Relaxed point defects in Ag2Te3O8 (P21/c)

Each is one defect in a periodic cell, named by the atoms that it adds and removes. Nearby atoms may have rearranged, and its site needn't be the most stable one. Unless it was free, the lattice is the bulk crystal's, which may come from another functional.

Ag in place of one O atom (Ag17O63Te24, charge -1), loosely relaxed in r2SCAN:
104
Lattice="6.7095 -7.4134 -0.0333 6.7095 7.4134 -0.0333 0.9295 0 15.4103" pbc="T T T"
Ag 6.734 3.406 0.129
O 9.515 -0.968 0.443
O 2.857 -1.081 0.468
Te 11.626 -0.95 0.632
Te 4.825 -0.927 0.606
O 6.963 -1.157 0.916
Ag 10.833 2.819 0.993
O 6.945 6.193 1.029
O 8.566 -3.449 1.177
Ag 4.01 2.717 1.186
O 8.56 3.947 1.347
O 11.305 -2.45 1.763
O 4.677 -2.387 1.927
O 4.748 0.469 1.883
O 11.385 0.386 1.981
Te 8.319 -1.778 2.06
Ag 7.83 -5.131 2.269
Te 8.297 5.62 2.285
Ag 8.062 2.19 2.502
O 5.271 -4.718 3.184
O 7.054 -6.779 3.409
O 7.027 -2.764 3.35
O 7.305 0.467 3.478
O 7.169 4.723 3.519
Te 5.206 -2.839 3.786
Te 11.969 0.819 3.833
Te 5.448 0.898 3.826
Te 5.031 4.452 3.912
O 3.409 -3.011 4.217
O 10.162 0.985 4.246
O 9.895 -2.959 4.314
O 3.397 0.894 4.333
O 11.887 -1.058 4.44
O 5.241 -0.973 4.422
Ag 2.697 -1.448 5.502
Ag 9.219 -1.373 5.483
Te 2.209 1.831 5.534
O 5.81 -3.249 5.634
O 12.526 1.303 5.681
Te 8.833 1.953 5.675
O 5.673 4.163 5.842
O 5.892 1.24 5.882
O 1.916 0.243 6.539
Ag 6.479 -0.939 6.641
O 8.734 0.329 6.617
Ag 6.527 6.421 6.569
O 3.549 2.528 6.725
O 10.262 2.688 6.652
Te 5.66 -4.618 6.974
Te 5.556 2.717 7.068
O 7.64 -4.73 7.15
O 7.692 2.732 7.17
O 6.695 -2.609 8.29
O 6.719 4.795 8.335
Te 8.707 -2.837 8.366
Te 8.719 4.602 8.386
Ag 7.766 -6.499 8.734
O 4.108 -2.608 8.743
O 10.806 -2.636 8.699
Ag 7.767 0.935 8.799
O 12.334 -0.261 8.887
O 5.649 -0.259 8.975
O 8.552 -4.185 9.708
O 1.85 -1.304 9.702
O 8.517 -1.343 9.672
O 8.572 3.251 9.726
Te 5.485 -1.929 9.831
Te 12.188 -1.92 9.768
Ag 11.674 1.468 9.924
Ag 4.976 1.465 10.009
O 2.472 0.994 10.93
O 9.164 0.989 10.887
O 10.856 -1.036 11.147
O 4.163 -1.038 11.217
O 4.209 3.073 11.215
O 10.928 3.052 11.173
Te 2.328 -0.863 11.54
Te 9.032 -0.864 11.5
Te 9.114 -4.572 11.559
Te 9.126 2.834 11.586
O 7.271 -4.748 11.896
O 7.28 2.677 11.921
O 7.238 6.8 11.91
O 7.252 -0.601 11.964
O 8.952 -2.721 12.175
O 8.974 4.693 12.194
Ag 6.407 5.203 13.046
Ag 6.451 -2.22 13.115
Te 5.983 -5.625 13.242
Te 5.941 1.773 13.249
O 9.568 -5.024 13.418
O 2.873 -0.466 13.397
O 9.644 -0.48 13.357
O 9.597 2.363 13.428
O 5.793 -3.969 14.119
O 5.773 3.474 14.117
Ag 10.256 -2.82 14.336
O 7.331 -6.309 14.376
Ag 3.604 -2.825 14.365
O 7.284 1.257 14.448
Te 2.713 0.87 14.729
Te 9.545 0.795 14.752
O 4.698 1.131 14.783
O 11.466 1.115 14.807

Ag in place of one O atom (Ag17O63Te24, charge -3), loosely relaxed in r2SCAN:
104
Lattice="6.7095 -7.4134 -0.0333 6.7095 7.4134 -0.0333 0.9295 0 15.4103" pbc="T T T"
Ag 6.733 3.617 -0.004
O 2.847 -1.089 0.546
O 9.552 -1.143 0.455
Te 11.551 -0.97 0.629
Te 4.808 -0.9 0.627
O 6.952 -1.224 0.901
Ag 10.733 2.81 1.015
Ag 4.1 2.79 1.117
O 6.936 6.16 1.074
O 8.543 -3.532 1.201
O 8.505 3.931 1.409
O 4.667 -2.399 1.936
O 4.786 0.452 1.943
O 4.631 4.939 1.862
Te 8.325 -1.839 2.025
O 11.332 0.343 2.007
Ag 7.807 -5.202 2.287
Te 8.262 5.612 2.331
Ag 7.974 2.16 2.465
O 5.264 -4.753 3.187
O 7.015 -6.834 3.44
O 7.017 -2.788 3.367
O 7.276 0.463 3.515
O 7.144 4.754 3.619
Te 5.198 -2.862 3.779
Te 11.927 0.788 3.842
Te 5.415 0.878 3.866
Te 5.02 4.417 3.918
O 3.405 -3.053 4.218
O 10.122 0.989 4.237
O 9.874 -3.005 4.315
O 3.357 0.844 4.346
O 5.224 -1.005 4.444
O 11.806 -1.08 4.463
Ag 2.653 -1.491 5.485
Ag 9.183 -1.397 5.458
O 5.797 -3.285 5.631
Te 2.179 1.795 5.558
Te 8.798 1.959 5.638
O 12.462 1.275 5.693
O 5.831 1.192 5.926
O 5.601 4.142 5.876
O 1.868 0.196 6.537
Ag 6.482 -0.974 6.642
O 8.703 0.327 6.568
O 10.219 2.69 6.634
Ag 6.441 6.412 6.592
O 3.512 2.47 6.76
Te 5.621 -4.627 6.987
Te 5.558 2.694 7.101
O 7.641 2.723 7.113
O 7.589 -4.808 7.151
O 6.689 -2.663 8.257
O 6.74 4.798 8.328
Te 8.705 -2.903 8.373
Te 8.747 4.706 8.357
O 10.826 -2.706 8.7
O 4.117 -2.491 8.674
Ag 7.777 -6.509 8.767
Ag 7.804 0.961 8.771
O 12.293 -0.311 8.88
O 5.717 -0.235 8.945
O 8.688 3.302 9.616
O 8.536 -4.23 9.725
O 8.508 -1.472 9.66
O 1.86 -1.235 9.687
Te 12.191 -1.964 9.782
Te 5.497 -1.89 9.817
Ag 11.823 1.464 9.921
Ag 5.061 1.524 10.018
O 9.238 0.844 10.585
O 2.497 1.038 10.954
O 4.202 -0.926 11.14
O 11.128 3.116 11.06
O 10.885 -1.172 11.178
O 4.181 3.102 11.259
Te 9.054 -0.835 11.444
Te 9.293 2.871 11.482
Te 9.096 -4.544 11.614
Te 2.367 -0.801 11.558
O 6.928 2.719 11.716
O 7.262 -0.612 11.915
O 7.269 6.864 11.915
O 7.27 -4.743 11.954
O 9.051 4.807 12.14
O 8.941 -2.682 12.229
Ag 6.463 5.191 12.977
Ag 6.496 -2.242 13.124
Te 5.983 1.833 13.071
O 9.694 -0.214 13.225
Te 5.968 -5.639 13.361
O 2.977 -0.381 13.4
O 9.575 -4.988 13.482
O 9.698 2.595 13.837
O 5.796 3.482 14.081
O 5.865 -3.969 14.227
Ag 10.293 -2.805 14.286
O 7.372 1.266 14.283
O 7.339 -6.356 14.415
Ag 3.647 -2.712 14.391
Te 9.447 0.955 14.728
Te 2.778 0.905 14.797
O 11.491 1.024 14.889
O 4.696 1.155 14.965

Te in place of one Ag atom (Ag15O64Te25, charge +1), loosely relaxed in r2SCAN:
104
Lattice="6.7095 -7.4134 -0.0333 6.7095 7.4134 -0.0333 0.9295 0 15.4103" pbc="T T T"
O 9.576 -1.087 0.56
O 2.787 -0.984 0.612
Te 11.686 -0.993 0.657
Te 4.777 -0.838 0.688
Ag 10.45 2.669 0.946
O 6.969 -1.114 0.988
Ag 4.023 2.773 0.994
O 8.55 3.989 1.052
O 6.948 6.297 1.072
O 8.577 -3.373 1.29
Te 6.904 -4.404 1.658
O 11.455 0.367 1.931
O 4.698 4.923 1.919
O 4.546 -2.249 2.029
Te 8.437 -1.57 2.044
O 4.693 0.507 2.013
Ag 7.726 2.237 2.03
Te 8.345 5.531 2.099
O 7.748 -5.788 2.442
O 4.954 -4.596 2.986
O 6.898 -3.031 3.113
O 7.021 4.278 3.204
O 4.959 2.625 3.344
O 7.076 0.742 3.378
Te 5.051 -2.869 3.828
Te 5.238 4.477 3.802
Te 5.293 0.791 3.893
Te 12.063 0.756 3.875
O 10.152 -2.812 4.204
O 12.428 -1.129 4.265
O 10.266 0.694 4.336
O 3.284 -2.932 4.354
O 5.553 -1.118 4.442
O 3.536 0.604 4.466
O 5.848 -3.51 5.479
Ag 9.515 -1.436 5.644
Te 8.903 1.861 5.602
O 5.843 4.106 5.646
Ag 2.641 -1.434 5.699
O 5.899 1.257 5.718
Te 2.178 1.869 5.677
O 12.522 1.12 5.989
Ag 6.558 -0.938 6.643
O 8.729 0.276 6.6
O 3.609 2.642 6.617
O 10.293 2.626 6.645
O 1.994 0.305 6.703
Ag 6.473 6.41 6.727
Te 5.629 -4.695 7.013
Te 5.677 2.753 6.975
O 7.717 -4.685 7.066
O 7.703 2.666 7.051
O 6.737 -2.572 8.25
O 6.712 4.725 8.309
Te 8.755 -2.783 8.373
Te 8.764 4.63 8.385
O 4.112 -2.581 8.694
O 10.827 -2.624 8.69
Ag 7.723 -6.429 8.817
Ag 7.775 0.954 8.8
O 5.661 -0.241 8.931
O 12.387 -0.304 8.955
O 8.546 -4.154 9.693
O 1.828 -1.317 9.686
O 8.567 -1.307 9.654
O 8.597 3.226 9.672
Te 12.199 -1.969 9.818
Te 5.509 -1.911 9.789
Ag 11.707 1.423 9.972
Ag 4.983 1.471 9.966
O 2.491 0.994 10.903
O 9.183 0.987 10.896
O 10.946 3.055 11.14
O 4.177 -1.035 11.179
O 10.878 -1.041 11.17
O 4.226 3.081 11.16
Te 9.137 -4.568 11.539
Te 2.349 -0.858 11.524
Te 9.042 -0.872 11.501
Te 9.142 2.85 11.526
O 7.32 -4.749 11.932
O 7.238 -0.656 11.904
O 7.302 2.68 11.886
O 7.271 6.793 11.932
O 9.001 -2.725 12.186
O 8.993 4.696 12.15
Ag 6.467 -2.289 13.07
Ag 6.495 5.143 13.066
Te 5.991 1.773 13.211
Te 5.981 -5.669 13.273
O 2.917 -0.486 13.404
O 9.581 -0.472 13.365
O 2.969 2.37 13.423
O 9.611 2.422 13.393
O 5.796 3.418 14.114
O 5.798 -4.001 14.151
Ag 10.46 -2.743 14.206
Ag 3.743 -2.734 14.256
O 7.367 1.108 14.335
O 7.362 -6.311 14.41
Te 9.399 0.939 14.625
Te 2.753 0.892 14.692
O 11.444 1.034 14.724
O 4.803 1.011 14.807

Te in place of one Ag atom (Ag15O64Te25, charge +3), loosely relaxed in r2SCAN:
104
Lattice="6.7095 -7.4134 -0.0333 6.7095 7.4134 -0.0333 0.9295 0 15.4103" pbc="T T T"
O 9.653 -1.314 0.624
O 2.837 -1.042 0.592
Te 11.778 -0.97 0.65
Te 4.78 -0.843 0.678
Ag 4.164 2.773 0.948
Ag 10.444 2.75 0.879
O 7.027 -1.433 1.008
O 8.52 4.012 1.06
O 7.023 6.421 1.088
O 8.595 -3.697 1.665
Te 6.795 -4.45 1.882
O 11.465 0.431 1.941
O 4.927 4.915 1.867
O 4.677 0.483 2.024
Ag 7.748 2.265 2.026
O 4.571 -2.351 2.056
Te 8.502 -1.7 2.094
Te 8.397 5.561 2.109
O 7.08 -5.979 3.006
O 4.849 -4.687 3.191
O 6.808 -3.138 3.306
O 7.08 0.757 3.325
O 4.99 2.718 3.328
O 7.147 4.325 3.305
Te 11.995 0.846 3.801
Te 5.352 4.575 3.772
Te 4.96 -2.786 3.921
Te 5.313 0.872 3.876
O 10.282 -2.538 4.105
O 12.705 -0.906 4.066
O 3.184 -2.879 4.373
O 5.522 -1.043 4.425
O 10.276 0.566 4.382
O 3.542 0.687 4.424
O 6.018 -6.037 5.531
Te 2.215 1.935 5.577
Te 8.874 1.863 5.64
O 5.688 -3.223 5.665
Ag 2.567 -1.375 5.723
O 5.913 1.376 5.674
O 5.832 4.289 5.652
Ag 9.576 -1.416 5.755
O 3.611 2.773 6.528
O 8.65 0.285 6.648
O 10.337 2.536 6.614
Ag 6.555 -0.918 6.681
O 2 0.411 6.659
Ag 6.472 6.569 6.665
O 7.715 -4.613 6.95
Te 5.71 -4.582 7.011
O 7.707 2.738 7.021
Te 5.665 2.873 6.952
O 6.596 -2.776 8.228
O 6.657 4.749 8.24
Te 8.758 -2.796 8.367
Te 8.741 4.626 8.38
O 10.782 -2.612 8.641
O 4.054 -2.67 8.729
Ag 7.735 -6.425 8.786
Ag 7.679 0.983 8.82
O 5.635 -0.347 8.887
O 12.37 -0.287 8.859
O 8.445 -1.362 9.642
O 8.569 -4.202 9.651
O 8.526 3.233 9.675
O 8.492 6.083 9.652
Te 5.461 -1.986 9.803
Te 12.182 -1.941 9.751
Ag 4.948 1.378 9.915
Ag 11.669 1.411 9.92
O 2.444 0.966 10.901
O 9.1 0.973 10.867
O 10.839 -0.998 11.054
O 4.243 3.007 11.121
O 10.933 3.014 11.119
O 4.152 -1.036 11.153
Te 9.153 -4.592 11.516
Te 2.326 -0.881 11.524
Te 9.022 -0.889 11.474
Te 9.131 2.83 11.512
O 7.233 -0.698 11.942
O 7.3 2.691 11.926
O 7.34 -4.739 11.953
O 7.25 6.742 11.961
O 9.058 -2.745 12.146
O 9.017 4.673 12.157
Ag 6.515 -2.333 13.114
Ag 6.539 5.074 13.096
Te 6.016 1.714 13.199
Te 6.006 -5.692 13.285
O 9.634 -0.496 13.325
O 2.913 -0.486 13.404
O 3.003 2.365 13.422
O 9.642 2.379 13.383
Ag 10.522 -2.758 14.137
O 5.817 3.351 14.128
O 5.831 -4.039 14.189
Ag 3.762 -2.746 14.204
O 7.398 1.052 14.334
O 7.396 -6.334 14.428
Te 9.416 0.896 14.601
Te 2.763 0.906 14.674
O 4.847 0.931 14.813
O 11.473 0.993 14.764

Te in place of one Ag atom (Ag15O64Te25, charge -1), loosely relaxed in r2SCAN:
104
Lattice="6.7095 -7.4134 -0.0333 6.7095 7.4134 -0.0333 0.9295 0 15.4103" pbc="T T T"
O 9.515 -1.187 0.534
O 2.802 -1.087 0.529
Te 4.807 -0.879 0.586
Te 11.532 -1.025 0.654
Ag 4.003 2.739 0.808
O 6.907 6.04 0.87
O 6.953 -0.733 0.988
Ag 10.88 2.786 1.01
O 8.612 3.864 1.249
O 7.938 -3.234 1.286
O 7.48 -6.144 1.508
O 11.335 0.363 1.914
O 4.674 -2.332 2.011
O 4.647 0.443 1.978
O 4.631 4.944 1.988
Te 8.324 5.548 2.024
Te 8.16 -1.523 2.154
Te 8.586 -4.861 2.337
Ag 7.869 2.189 2.332
O 5.382 -4.599 3.154
O 5.437 2.675 3.229
O 7.034 0.558 3.493
O 6.988 4.8 3.465
O 6.962 -2.383 3.589
Te 5.131 -2.827 3.822
Te 5.218 0.822 3.846
Te 12.078 0.843 3.768
Te 5.159 4.516 3.843
O 10.069 -3.222 4.203
O 3.402 1.101 4.219
O 10.266 1.087 4.176
O 3.341 -3.097 4.281
O 11.716 -1.112 4.495
O 4.965 -0.981 4.535
Ag 9.328 -1.534 5.354
Ag 2.563 -1.489 5.471
Te 8.9 1.895 5.528
O 5.762 -3.27 5.685
O 5.734 1.239 5.731
O 5.753 4.085 5.695
O 12.527 1.301 5.828
Te 2.087 1.895 5.804
O 8.745 0.233 6.394
Ag 6.561 -0.949 6.565
O 1.941 0.201 6.612
Ag 6.365 6.449 6.614
O 10.226 2.608 6.695
O 3.52 2.55 6.83
Te 5.542 -4.625 7.015
Te 5.642 2.712 6.998
O 7.645 2.569 7.054
O 7.651 -4.752 7.229
O 6.745 -2.544 8.299
O 6.734 4.766 8.281
Te 8.756 -2.77 8.397
Te 8.758 4.666 8.38
O 10.831 -2.622 8.691
O 4.12 -2.534 8.693
Ag 7.881 0.901 8.713
Ag 7.726 -6.458 8.863
O 12.373 -0.3 8.898
O 5.689 -0.205 8.932
O 8.552 -4.108 9.733
O 1.836 -1.297 9.69
O 8.61 -1.272 9.661
O 8.616 3.261 9.661
Te 12.223 -1.958 9.785
Te 5.508 -1.866 9.799
Ag 11.707 1.431 9.922
Ag 4.99 1.487 9.971
O 2.408 1.013 10.926
O 9.218 1.003 10.877
O 10.928 -1.011 11.146
O 10.977 3.073 11.085
O 4.16 -0.954 11.163
O 4.236 3.076 11.15
Te 9.103 -0.842 11.523
Te 9.179 2.865 11.52
Te 9.154 -4.546 11.565
Te 2.331 -0.842 11.566
O 7.298 -0.632 11.928
O 7.362 2.713 11.907
O 7.22 6.701 11.901
O 7.322 -4.677 11.951
O 9.053 -2.688 12.186
O 9.075 4.703 12.157
Ag 6.52 -2.253 13.11
Ag 6.47 5.056 13.108
Te 5.974 -5.634 13.248
Te 6.058 1.649 13.249
O 9.662 -5.008 13.399
O 2.823 -0.445 13.402
O 9.696 -0.435 13.36
O 9.753 2.412 13.362
O 5.823 -3.988 14.136
O 5.828 3.288 14.164
Ag 3.675 -2.789 14.317
O 7.55 1.102 14.271
O 7.379 -6.342 14.358
Ag 10.16 -2.892 14.433
O 5.088 0.732 14.739
Te 9.502 0.952 14.654
O 11.548 1.048 14.745
Te 2.58 0.92 14.776

Te in place of one Ag atom (Ag15O64Te25, charge -3), loosely relaxed in r2SCAN:
104
Lattice="6.7095 -7.4134 -0.0333 6.7095 7.4134 -0.0333 0.9295 0 15.4103" pbc="T T T"
O 2.809 -1.369 0.431
Te 3.418 3.39 0.37
Te 4.83 -1.069 0.633
Te 11.416 -0.76 0.72
O 9.414 -0.608 0.876
O 6.879 6.243 0.928
Ag 10.871 2.877 0.972
O 6.862 -1.19 1.084
O 8.31 3.83 1.213
O 8.512 -3.589 1.321
O 4.464 0.267 1.904
O 4.579 -2.531 2.049
O 11.233 -2.216 2.016
Te 8.249 5.521 2.006
O 11.566 0.595 2.065
Ag 8.09 2.066 2.308
Ag 7.83 -5.243 2.378
Te 8.183 -1.44 2.416
O 5.298 2.821 3.099
O 7.747 0.225 3.239
O 5.474 -4.702 3.398
O 6.966 4.876 3.478
O 7.125 -6.833 3.628
O 6.884 -2.518 3.62
Te 5.168 0.829 3.751
Te 5.141 4.552 3.827
Te 5.055 -2.871 3.93
Te 12.029 0.85 3.951
O 3.359 1.121 4.165
O 3.272 -3.287 4.307
O 10.086 -3.087 4.333
O 10.213 1.074 4.299
O 11.793 -0.997 4.541
O 4.788 -1.089 4.569
Ag 2.426 -1.513 5.327
Ag 9.326 -1.458 5.461
Te 8.853 1.906 5.624
Te 2.119 1.955 5.568
O 5.802 4.093 5.648
O 5.671 -3.251 5.802
O 5.766 1.26 5.849
O 12.481 1.273 5.827
O 1.966 0.289 6.425
O 8.656 0.249 6.511
Ag 6.437 -0.948 6.559
Ag 6.539 6.447 6.585
O 3.5 2.608 6.718
O 10.211 2.559 6.771
Te 5.554 2.747 6.994
O 7.62 -4.76 7.126
Te 5.61 -4.627 7.102
O 7.659 2.665 7.141
O 6.739 4.788 8.217
O 6.763 -2.634 8.288
Te 8.725 4.538 8.266
Te 8.793 -2.765 8.373
O 10.852 -2.499 8.605
Ag 7.86 -6.485 8.678
O 4.163 -2.695 8.651
Ag 7.778 0.92 8.754
O 5.651 -0.323 8.868
O 12.445 -0.242 8.87
O 1.878 -1.398 9.582
O 8.614 -1.251 9.599
O 8.573 3.23 9.636
O 8.641 -4.09 9.722
Te 12.257 -1.902 9.735
Te 5.494 -1.97 9.777
Ag 5.093 1.439 9.858
Ag 11.862 1.515 9.963
O 2.454 0.926 10.623
O 9.3 1.03 10.793
O 4.399 3.092 10.944
O 4.174 -1.083 11.108
O 10.975 -0.95 11.09
O 10.957 3.124 11.113
Te 2.334 -0.827 11.396
Te 9.321 -4.585 11.517
Te 9.135 -0.784 11.451
Te 9.159 2.87 11.494
O 7.119 -4.706 11.707
O 7.325 -0.549 11.835
O 7.354 2.575 11.835
O 7.241 6.71 11.82
O 9.127 -2.57 12.14
O 8.986 4.725 12.11
Ag 6.581 4.909 12.932
Ag 6.591 -2.237 12.968
Te 6.132 -5.548 13.099
O 2.941 -0.187 13.149
Te 6.05 1.429 13.182
O 9.774 -0.257 13.305
O 9.631 2.466 13.363
O 5.893 -3.929 14.04
Ag 10.711 -2.163 13.976
O 5.902 3.126 13.979
O 7.523 -6.221 14.253
O 9.863 -4.859 14.311
Ag 3.632 -2.931 14.286
O 7.42 0.828 14.301
O 4.859 0.619 14.667
Te 9.515 1.031 14.738
Te 2.734 0.723 14.811
O 11.469 1.192 14.904

Te in place of one Ag atom (Ag15O64Te25, charge -2, atomic moments summing to 0.8 μB), loosely relaxed in r2SCAN:
104
Lattice="6.7095 -7.4134 -0.0333 6.7095 7.4134 -0.0333 0.9295 0 15.4103" pbc="T T T"
O 2.802 -1.329 0.433
Te 3.47 3.293 0.394
Te 4.831 -1.049 0.628
O 9.441 -0.722 0.737
Te 11.459 -0.739 0.704
O 6.893 6.301 0.941
O 6.881 -1.233 1.04
Ag 10.86 2.893 0.962
O 8.303 3.87 1.196
O 8.604 -3.684 1.339
O 4.496 0.29 1.903
O 4.586 -2.512 2.032
O 11.252 -2.194 1.994
O 11.53 0.612 2.035
Te 8.251 5.541 2.026
Ag 8.102 2.097 2.282
Ag 7.887 -5.274 2.423
Te 8.183 -1.429 2.396
O 5.244 2.836 3.05
O 7.766 0.237 3.177
O 5.511 -4.697 3.367
O 6.961 4.86 3.462
O 7.11 -6.861 3.6
O 6.913 -2.518 3.589
Te 5.174 0.844 3.762
Te 5.13 4.56 3.811
Te 5.079 -2.864 3.912
Te 12.024 0.858 3.941
O 3.362 1.116 4.163
O 3.295 -3.273 4.289
O 10.072 -3.066 4.31
O 10.212 1.102 4.274
O 11.787 -0.99 4.521
O 4.828 -1.081 4.554
Ag 2.463 -1.51 5.338
Ag 9.333 -1.451 5.468
Te 8.849 1.92 5.627
Te 2.115 1.952 5.588
O 5.795 4.088 5.626
O 5.697 -3.251 5.777
O 12.49 1.28 5.806
O 5.759 1.265 5.854
O 1.969 0.281 6.433
O 8.658 0.258 6.502
Ag 6.436 -0.943 6.576
Ag 6.54 6.444 6.577
O 3.497 2.621 6.718
O 10.216 2.573 6.759
Te 5.55 2.759 6.992
O 7.625 -4.767 7.127
Te 5.61 -4.621 7.088
O 7.66 2.669 7.142
O 6.723 4.788 8.218
O 6.747 -2.65 8.292
Te 8.713 4.533 8.286
Te 8.782 -2.769 8.386
O 10.837 -2.505 8.615
Ag 7.842 -6.496 8.686
O 4.146 -2.699 8.663
Ag 7.767 0.914 8.753
O 5.64 -0.33 8.872
O 12.427 -0.24 8.869
O 8.588 -1.26 9.62
O 8.554 6.004 9.579
O 8.64 -4.103 9.729
Te 12.244 -1.899 9.734
O 8.55 3.224 9.662
Te 5.484 -1.976 9.781
Ag 5.069 1.432 9.849
Ag 11.834 1.516 9.951
O 2.425 0.915 10.641
O 9.28 1.027 10.814
O 4.389 3.068 10.968
O 4.16 -1.091 11.116
O 10.959 -0.961 11.103
O 10.952 3.121 11.118
Te 2.325 -0.839 11.413
Te 9.303 -4.601 11.526
Te 9.12 -0.791 11.466
Te 9.159 2.862 11.513
O 7.109 -4.697 11.699
O 7.314 -0.536 11.866
O 7.346 2.589 11.877
O 7.239 6.702 11.875
O 8.974 4.714 12.14
O 9.106 -2.58 12.156
Ag 6.581 4.905 12.945
Ag 6.57 -2.231 12.975
Te 6.127 -5.545 13.088
O 2.966 -0.188 13.163
Te 6.064 1.452 13.172
O 9.762 -0.287 13.325
O 9.649 2.448 13.376
O 5.884 -3.932 14.037
Ag 10.704 -2.229 13.955
O 5.875 3.164 13.998
O 7.536 -6.201 14.244
Ag 3.649 -2.924 14.294
O 7.414 0.888 14.323
O 9.882 -4.832 14.359
O 4.855 0.682 14.704
Te 9.538 1.006 14.746
Te 2.724 0.709 14.815
O 11.495 1.179 14.91

Te in place of one O atom (Ag16O63Te25, charge +2), relaxed in r2SCAN:
104
Lattice="6.7095 -7.4134 -0.0333 6.7095 7.4134 -0.0333 0.9295 0 15.4103" pbc="T T T"
O 9.806 -1.359 0.537
O 2.989 -1.13 0.538
Te 4.994 -0.899 0.488
Te 11.858 -0.972 0.651
O 7.164 -1.057 0.754
Ag 5.974 2.859 0.817
Ag 10.717 2.876 0.93
O 8.336 -3.531 1.101
O 7.172 6.558 1.074
O 8.444 4.011 1.327
O 5.091 0.499 1.759
O 5.203 4.893 1.806
O 4.891 -2.37 1.878
Te 8.457 -1.749 1.911
O 11.392 0.318 2.004
Ag 7.247 -5.069 2.148
Te 1.843 -1.687 2.153
Te 3.104 2.538 2.282
Ag 8.282 2.213 2.516
O 5.219 -4.697 3.144
O 9.749 -3.454 3.436
O 6.959 -6.695 3.487
O 7.451 0.446 3.532
O 7.042 -2.68 3.556
O 3.186 1.235 3.663
O 7.354 5.008 3.745
Te 5.18 -2.81 3.766
Te 5.637 0.862 3.769
Te 11.854 0.808 3.861
Te 5.55 4.582 3.93
O 3.37 -2.952 4.103
O 10.056 1.065 4.166
O 5.119 -0.886 4.389
O 11.717 -1.071 4.47
Ag 8.219 -1.496 5.149
Ag 2.591 -1.435 5.441
Te 8.679 -5.415 5.629
O 5.62 -3.245 5.683
O 12.372 1.284 5.718
O 5.76 1.271 5.836
Te 8.728 1.804 5.754
O 5.86 4.241 5.898
O 3.489 2.809 6.443
O 2.054 0.323 6.496
O 8.732 0.129 6.558
O 10.151 2.628 6.714
Ag 5.904 -0.928 6.784
Ag 6.514 6.531 6.757
Te 5.456 -4.621 7.004
O 7.55 -4.801 7.123
Te 5.543 2.766 7.07
O 7.583 2.553 7.252
O 6.677 -2.609 8.335
Te 8.718 -2.712 8.427
Te 8.708 4.627 8.422
O 6.693 4.735 8.395
O 4.088 -2.617 8.734
O 10.774 -2.597 8.722
Ag 7.742 -6.462 8.813
Ag 7.72 0.888 8.882
O 5.611 -0.294 9.027
O 12.361 -0.291 8.95
O 8.545 -4.14 9.687
O 1.843 -1.288 9.693
O 8.509 -1.286 9.723
O 8.599 3.241 9.712
Te 12.17 -1.947 9.838
Te 5.463 -1.974 9.877
Ag 4.973 1.441 10.037
Ag 11.704 1.432 9.994
O 2.452 1.003 10.921
O 9.192 1.002 10.927
O 4.148 -1.022 11.233
O 10.869 -1.015 11.195
O 4.22 3.096 11.157
O 10.961 3.067 11.172
Te 9.132 -4.551 11.529
Te 2.314 -0.854 11.552
Te 9.05 -0.839 11.566
Te 9.154 2.86 11.555
O 7.328 2.692 11.93
O 7.223 6.776 11.925
O 7.316 -4.724 11.951
O 7.261 -0.593 12.005
O 8.992 -2.709 12.199
O 8.987 4.701 12.172
Ag 6.476 -2.269 13.093
Ag 6.457 5.136 13.091
Te 6.004 1.752 13.221
Te 6.029 -5.65 13.305
O 2.809 -0.511 13.442
O 9.641 -0.438 13.413
O 2.997 2.361 13.399
O 9.646 2.429 13.434
O 5.814 -3.985 14.156
Ag 10.417 -2.829 14.204
O 5.81 3.391 14.15
Ag 3.663 -2.786 14.294
O 7.417 -6.253 14.461
O 7.376 1.212 14.451
Te 2.787 0.914 14.671
O 4.832 0.884 14.678
Te 9.493 0.951 14.683
O 11.479 1.086 14.821
